Relaxed structures: Hg0.5625Zn0.4375S0.5Se0.5/Hg0.5Zn0.5S on Hg0.5625Zn0.4375S0.5Se0.5(110)

Each layer is strained to the substrate's lattice, and an alloy is one quasirandom cell.

Bulk Hg0.5625Zn0.4375S0.5Se0.5, strained in its (110) plane (9 Hg, 8 S, 8 Se and 7 Zn atoms), relaxed in r2SCAN+rVV10:
32
Lattice="8.2095 0 0 0 11.61 0 0 0 8.1921" pbc="T T T"
Se 2.025 4.16 0.911
Hg 4.054 5.899 0.941
S 6.177 10.085 0.909
Hg 0.093 5.997 1.035
Se 2.066 9.921 1.045
Hg 0.035 11.607 0.951
Hg 4.117 11.577 1.026
Se 6.206 4.343 1.09
Hg 2.052 2.748 3.143
S 0.115 7.436 3.13
Hg 6.158 8.802 3.14
S 4.114 1.218 3.23
S 8.19 1.232 3.213
Hg 6.139 2.763 3.217
Se 3.972 7.296 3.207
Zn 2.002 8.769 3.236
S 6.031 4.483 5.117
Zn 4.141 5.822 5.15
Hg 8.179 5.815 5.107
S 2.039 10.201 5.114
Zn 0.028 11.534 5.143
Zn 4.08 11.454 5.097
Se 2.161 4.359 5.242
S 6.17 10.324 5.242
S 0.104 1.394 6.987
Se 3.986 1.384 7.01
Se 4.131 7.448 6.996
Zn 2.077 8.815 7.027
Zn 1.974 2.774 7.092
Hg 6.196 2.854 7.117
Se 8.191 7.555 7.106
Zn 6.137 8.908 7.106

Bulk Hg0.5Zn0.5S, strained in its (110) plane (8 Hg, 16 S and 8 Zn atoms), relaxed in r2SCAN+rVV10:
32
Lattice="8.2095 0 0 0 11.61 0 0 0 7.7388" pbc="T T T"
S 6.144 4.242 0.85
Hg 4.123 5.862 0.891
Hg 8.152 5.854 0.891
S 2.198 10.187 0.859
Hg 8.162 11.44 0.915
Zn 4.14 11.51 0.929
S 2.038 4.383 0.962
S 6.001 10.05 0.964
S 4.115 1.178 2.903
S 8.063 7.448 2.909
S 0.013 1.317 3.013
Hg 2.116 2.788 2.966
Hg 6.13 2.792 2.958
S 4.265 7.308 3.018
Hg 2.094 8.692 2.971
Zn 6.125 8.771 2.95
S 6.156 10.203 4.837
S 2.2 4.542 4.861
Hg 8.166 5.78 4.889
Zn 4.137 5.887 4.879
Zn 4.139 11.509 4.871
Zn 8.172 11.532 4.874
S 5.997 4.393 4.974
S 2.049 10.342 4.965
S 8.064 1.467 6.644
S 4.105 7.471 6.631
Hg 2.105 2.715 6.738
Zn 6.121 2.822 6.739
Zn 2.086 8.794 6.73
Zn 6.128 8.77 6.722
S 4.263 1.32 6.768
S 0.004 7.613 6.751

A superlattice of the two layers (34 Hg, 48 S, 16 Se and 30 Zn atoms), relaxed in r2SCAN:
128
Lattice="8.2095 0 0 0 11.61 0 0 0 31.8618" pbc="T T T"
Se 6.193 4.259 0.943
S 6.151 10.009 0.915
Hg 4.123 5.925 0.953
Hg 0.01 6.024 1.018
Hg 4.151 11.584 0.971
Hg 8.172 11.58 1.008
Se 2.027 4.297 1.094
Se 2.062 9.977 1.115
S 0.101 7.455 3.13
S 4.119 1.22 3.205
S 8.172 1.257 3.244
Hg 2.052 2.733 3.233
Hg 6.124 2.808 3.156
Se 3.979 7.314 3.224
Hg 6.153 8.836 3.21
Zn 2.003 8.782 3.267
S 6.028 4.487 5.09
Hg 8.172 5.831 5.102
S 2.038 10.222 5.135
Zn 4.079 11.486 5.103
Zn 4.143 5.834 5.159
Zn 0.025 11.557 5.168
Se 2.158 4.381 5.3
S 6.166 10.352 5.288
S 0.102 1.413 7.011
Se 3.986 1.395 7.035
Se 4.13 7.458 7.008
Zn 2.078 8.83 7.034
Zn 1.976 2.783 7.14
Hg 6.189 2.878 7.104
Se 8.191 7.567 7.113
Zn 6.132 8.912 7.143
Se 2.028 4.174 9.143
Hg 4.064 5.901 9.144
S 6.173 10.089 9.137
Hg 0.103 6.012 9.232
Se 2.07 9.94 9.239
Hg 0.026 11.608 9.154
Se 6.215 4.356 9.279
Hg 4.123 11.594 9.261
S 0.124 7.441 11.336
S 8.18 1.251 11.404
Hg 2.042 2.757 11.373
Hg 6.144 2.8 11.422
Se 3.982 7.304 11.406
Zn 2.014 8.777 11.418
Hg 6.167 8.813 11.381
S 4.122 1.248 11.465
S 6.045 4.492 13.35
Zn 4.144 5.824 13.343
Hg 8.194 5.842 13.33
S 2.045 10.228 13.274
Zn 4.081 11.495 13.339
Zn 0.033 11.556 13.335
Se 2.174 4.354 13.471
S 6.171 10.343 13.476
S 0.132 1.416 15.171
Se 4.119 7.453 15.187
Zn 2.106 8.897 15.215
Hg 6.174 2.78 15.293
Se 0.007 7.614 15.32
Zn 6.122 8.903 15.334
Se 3.986 1.297 15.36
Zn 2.023 2.8 15.371
S 2.031 4.239 17.202
S 2.19 10.142 17.183
Hg 8.196 11.469 17.244
S 6.165 4.311 17.337
Hg 0.013 5.826 17.277
Hg 4.079 5.809 17.266
S 6.017 10.092 17.354
Zn 4.103 11.467 17.358
S 4.106 1.161 19.298
Hg 2.107 2.768 19.29
S 8.07 7.43 19.283
Hg 2.089 8.677 19.319
Zn 6.126 8.743 19.305
S 0.005 1.289 19.376
Hg 6.125 2.759 19.357
S 4.253 7.287 19.379
S 2.196 4.521 21.181
Zn 4.136 5.869 21.248
S 6.153 10.177 21.2
Zn 8.17 11.506 21.245
Hg 8.162 5.763 21.262
S 2.051 10.319 21.323
Zn 4.14 11.493 21.255
S 5.993 4.381 21.364
S 8.061 1.45 23.011
S 4.103 7.446 23.003
S 4.259 1.317 23.131
Hg 2.096 2.716 23.075
Zn 6.122 2.815 23.123
S 0.005 7.592 23.119
Zn 6.128 8.747 23.081
Zn 2.085 8.773 23.086
S 6.15 4.23 24.976
Hg 4.124 5.848 25.015
Hg 8.152 5.852 25.011
S 2.198 10.166 24.963
Hg 8.168 11.429 25.029
Zn 4.138 11.494 25.008
S 2.036 4.37 25.051
S 6.003 10.04 25.057
S 4.109 1.154 26.979
Hg 2.122 2.774 27.05
S 8.069 7.461 27.015
Zn 6.126 8.771 27.048
S 0.022 1.289 27.145
Hg 6.132 2.755 27.064
S 4.265 7.313 27.131
Hg 2.097 8.709 27.104
S 2.204 4.554 28.927
S 6.154 10.191 28.941
Hg 8.169 5.771 28.984
Zn 4.146 5.891 28.992
Zn 4.141 11.498 28.951
Zn 8.172 11.508 29.015
S 6.007 4.399 29.052
S 2.057 10.323 29.141
S 4.247 1.424 30.732
S 8.053 1.453 30.778
Hg 2.055 2.764 30.809
Zn 6.13 2.837 30.805
S 4.113 7.454 30.759
Zn 6.137 8.752 30.814
S 8.206 7.562 30.852
Zn 2.074 8.725 30.861
